Relaxed surfaces of HfSc2N3 (Immm)

Miller indices refer to the conventional cell with roughly a = 3.2 Å, b = 9.5 Å, c = 4.5 Å. A slab's termination, or an adsorbate's site, needn't be the most stable one. Unless it was free, the lattice is the bulk crystal's, which may come from another functional.

A (001) slab (5 Hf, 15 N and 10 Sc atoms), relaxed in r2SCAN:
30
Lattice="3.1863 0 0 0 9.5578 0 0 0 23.9883" pbc="T T F"
N 0 0 7.543
N 0 3.238 7.506
N 0 6.32 7.506
Sc 1.593 1.585 7.561
Hf 1.593 4.779 7.645
Sc 1.593 7.973 7.561
N 1.593 1.568 9.713
N 1.593 4.779 9.719
N 1.593 7.99 9.713
Hf 0 0 9.775
Sc 0 3.148 9.789
Sc 0 6.409 9.789
N 0 0 11.994
Sc 1.593 1.602 11.994
N 0 3.212 11.994
Hf 1.593 4.779 11.994
N 0 6.346 11.994
Sc 1.593 7.956 11.994
Hf 0 0 14.214
Sc 0 3.148 14.2
Sc 0 6.409 14.2
N 1.593 1.568 14.276
N 1.593 4.779 14.269
N 1.593 7.99 14.276
Hf 1.593 4.779 16.343
N 0 0 16.445
Sc 1.593 1.585 16.427
Sc 1.593 7.973 16.427
N 0 3.238 16.482
N 0 6.32 16.482

A (130) slab (5 Hf, 15 N and 10 Sc atoms), relaxed in r2SCAN:
30
Lattice="4.4942 0 0 -2.2471 6.7587 0 0 0 24.0598" pbc="T T F"
N 2.247 2.249 7.526
N 0 4.462 7.533
N 0 0.033 7.568
Hf 0 2.265 7.634
Sc 2.247 4.503 7.61
Sc 0 6.744 7.594
N 0 2.236 9.706
N 0 6.753 9.75
Sc 2.247 2.264 9.827
Sc 0 4.51 9.805
N 2.247 4.526 9.77
Hf 2.247 6.738 9.812
Sc 2.247 0.013 12.034
Sc 0 2.239 12.026
N 2.247 2.267 12.046
N 0 4.506 12.03
Hf 2.247 4.506 12.03
N 2.247 6.744 12.014
Hf 2.247 2.273 14.248
Sc 2.247 6.747 14.232
N 0 2.258 14.31
Sc 0 4.501 14.255
N 2.247 4.486 14.29
N 2.247 0.017 14.354
Sc 2.247 4.508 16.45
Hf 0 6.746 16.426
N 0 0.003 16.533
N 2.247 2.22 16.492
Sc 0 2.267 16.466
N 0 4.55 16.527

A (150) slab (7 Hf, 21 N and 14 Sc atoms), relaxed in r2SCAN:
42
Lattice="4.4942 0 0 -2.2471 9.2892 0 0 0 25.9459" pbc="T T F"
N 0 6.22 7.56
Sc 2.248 6.259 7.561
N 2.247 8.248 8.079
Hf 0 8.262 8.211
N 2.247 1.093 8.626
Sc 0 1.097 8.73
N 0 3.244 9.215
Sc 2.247 3.162 9.229
N 2.247 5.438 9.541
Hf 0 5.364 9.551
N 0 7.655 10.186
Sc 2.247 7.664 10.309
N 0 0.565 10.809
Sc 2.247 0.55 10.86
N 2.247 2.742 11.333
Hf 0 2.736 11.395
N 0 4.905 11.811
Sc 2.248 4.927 11.879
Sc 0 7.071 12.385
N 2.247 7.096 12.421
Hf 0 0 12.973
N 2.247 0 12.973
N 0 2.193 13.525
Sc 2.247 2.219 13.561
Sc 0 4.362 14.067
N 2.247 4.385 14.135
N 0 6.547 14.613
Hf 2.247 6.553 14.551
Sc 0 8.739 15.085
N 2.247 8.724 15.137
Sc 0 1.625 15.637
N 2.247 1.634 15.76
N 0 3.851 16.405
Hf 2.247 3.925 16.395
N 2.247 6.045 16.731
Sc 0 6.128 16.717
Sc 2.247 8.192 17.216
N 0 8.197 17.319
Hf 2.247 1.028 17.735
N 0 1.041 17.867
Sc -0.001 3.03 18.385
N 2.247 3.069 18.386
